Relaxed point defects in In2GaAlAs4 (R3m)

Each is one defect in a periodic cell, named by the atoms that it adds and removes. Nearby atoms may have rearranged, and its site needn't be the most stable one. Unless it was free, the lattice is the bulk crystal's, which may come from another functional.

One As vacancy (Al7As27Ga7In14, charge -4, atomic moments summing to 0.5 μB), loosely relaxed in r2SCAN+rVV10:
55
Lattice="-10.3694 -3.5921 0 -8.2955 7.1841 0 -2.0739 -1.1974 -13.5817" pbc="T T T"
In -10.36 6.012 -11.796
As -14.593 -1.16 -11.008
As -6.256 -1.22 -11.004
As -10.359 -1.133 -10.997
As -12.431 2.342 -11.002
As -8.251 2.365 -10.994
As -16.555 2.461 -11.006
Ga -4.086 -0.013 -10.465
Ga -10.334 3.704 -10.464
Ga -10.439 -3.576 -10.432
Ga -12.487 -0.01 -10.284
Ga -8.273 0.016 -10.266
Ga -16.603 0.087 -10.271
Ga -14.46 3.59 -10.272
As -10.374 -3.58 -7.896
As -4.124 0.014 -7.917
As -10.362 3.603 -7.925
As -12.444 0.007 -7.8
As -8.299 0.003 -7.794
As -14.516 3.615 -7.794
As -6.238 3.609 -7.796
In -6.179 1.188 -6.853
In -12.395 4.827 -6.864
In -12.432 -2.401 -6.824
In -8.332 -2.397 -6.802
In -14.522 1.219 -6.811
In -10.367 1.259 -6.815
In -8.335 4.827 -6.832
As -12.43 -2.418 -4.161
As -14.537 1.191 -4.152
As -6.221 1.179 -4.19
As -12.431 4.782 -4.196
As -8.307 4.784 -4.171
As -8.317 -2.421 -4.142
As -10.368 1.135 -4.147
Al -6.228 -1.223 -3.425
Al -12.43 2.383 -3.441
Al -8.304 2.391 -3.42
Al -4.132 2.379 -3.416
Al -16.612 2.387 -3.267
Al -10.367 5.981 -3.286
Al -10.366 -1.233 -3.218
As -6.215 -1.236 -0.995
As -12.438 2.386 -1.012
As -8.296 2.376 -0.991
As -4.148 2.397 -0.987
As -10.057 6.185 -0.86
As -10.364 -1.649 -0.776
As -16.945 2.575 -0.83
In -12.308 -0.054 -0.082
In -8.394 -0.063 -0.074
In -4.063 -0.07 -0.078
In -14.621 3.492 -0.077
In -10.378 3.726 -0.082
In -6.21 3.705 -0.067

In in place of one As atom (Al7As27Ga7In15, charge -1, atomic moments summing to 0.6 μB), relaxed in r2SCAN+rVV10:
56
Lattice="-10.3694 -3.5921 0 -8.2955 7.1841 0 -2.0739 -1.1974 -13.5817" pbc="T T T"
In -10.371 -1.168 -13.573
In -6.226 -1.186 -13.579
In -16.599 2.416 -13.577
In -12.432 2.422 -13.549
In -8.3 2.43 -13.548
As -14.58 -1.179 -10.968
As -6.297 -1.242 -10.957
As -16.518 2.419 -10.953
As -10.364 -1.167 -10.948
As -12.414 2.318 -10.921
As -8.273 2.361 -10.922
In -10.353 5.955 -10.891
Ga -10.264 -3.552 -10.255
Ga -4.27 0.025 -10.311
Ga -16.603 0.047 -10.211
Ga -12.475 -0.045 -10.218
Ga -8.3 0.005 -10.206
Ga -14.448 3.565 -10.213
Ga -10.347 3.522 -10.136
As -10.326 -3.578 -7.785
As -12.435 -0.022 -7.77
As -8.284 -0.014 -7.761
As -4.16 -0.004 -7.831
As -14.501 3.581 -7.768
As -6.216 3.593 -7.766
As -10.354 3.524 -7.7
In -12.439 -2.423 -6.833
In -8.265 -2.396 -6.774
In -14.498 1.194 -6.8
In -10.358 1.16 -6.752
In -6.208 1.2 -6.794
In -12.422 4.802 -6.821
In -8.291 4.809 -6.807
As -12.451 -2.406 -4.181
As -14.515 1.189 -4.158
As -6.226 1.198 -4.153
As -12.458 4.79 -4.179
As -8.295 4.792 -4.162
As -8.291 -2.398 -4.142
As -10.372 1.195 -4.137
Al -10.374 -1.187 -3.45
Al -6.221 -1.189 -3.411
Al -16.584 2.395 -3.41
Al -12.444 2.405 -3.42
Al -8.293 2.408 -3.411
Al -4.143 2.394 -3.415
Al -10.38 5.984 -3.431
As -6.233 -1.181 -0.983
As -10.382 -1.113 -1.04
As -16.608 2.416 -0.977
As -12.443 2.436 -0.986
As -8.291 2.42 -0.976
As -4.162 2.409 -0.978
As -10.386 5.992 -1.004
In -10.404 -3.48 -0.067
In -12.459 0.044 -0.011
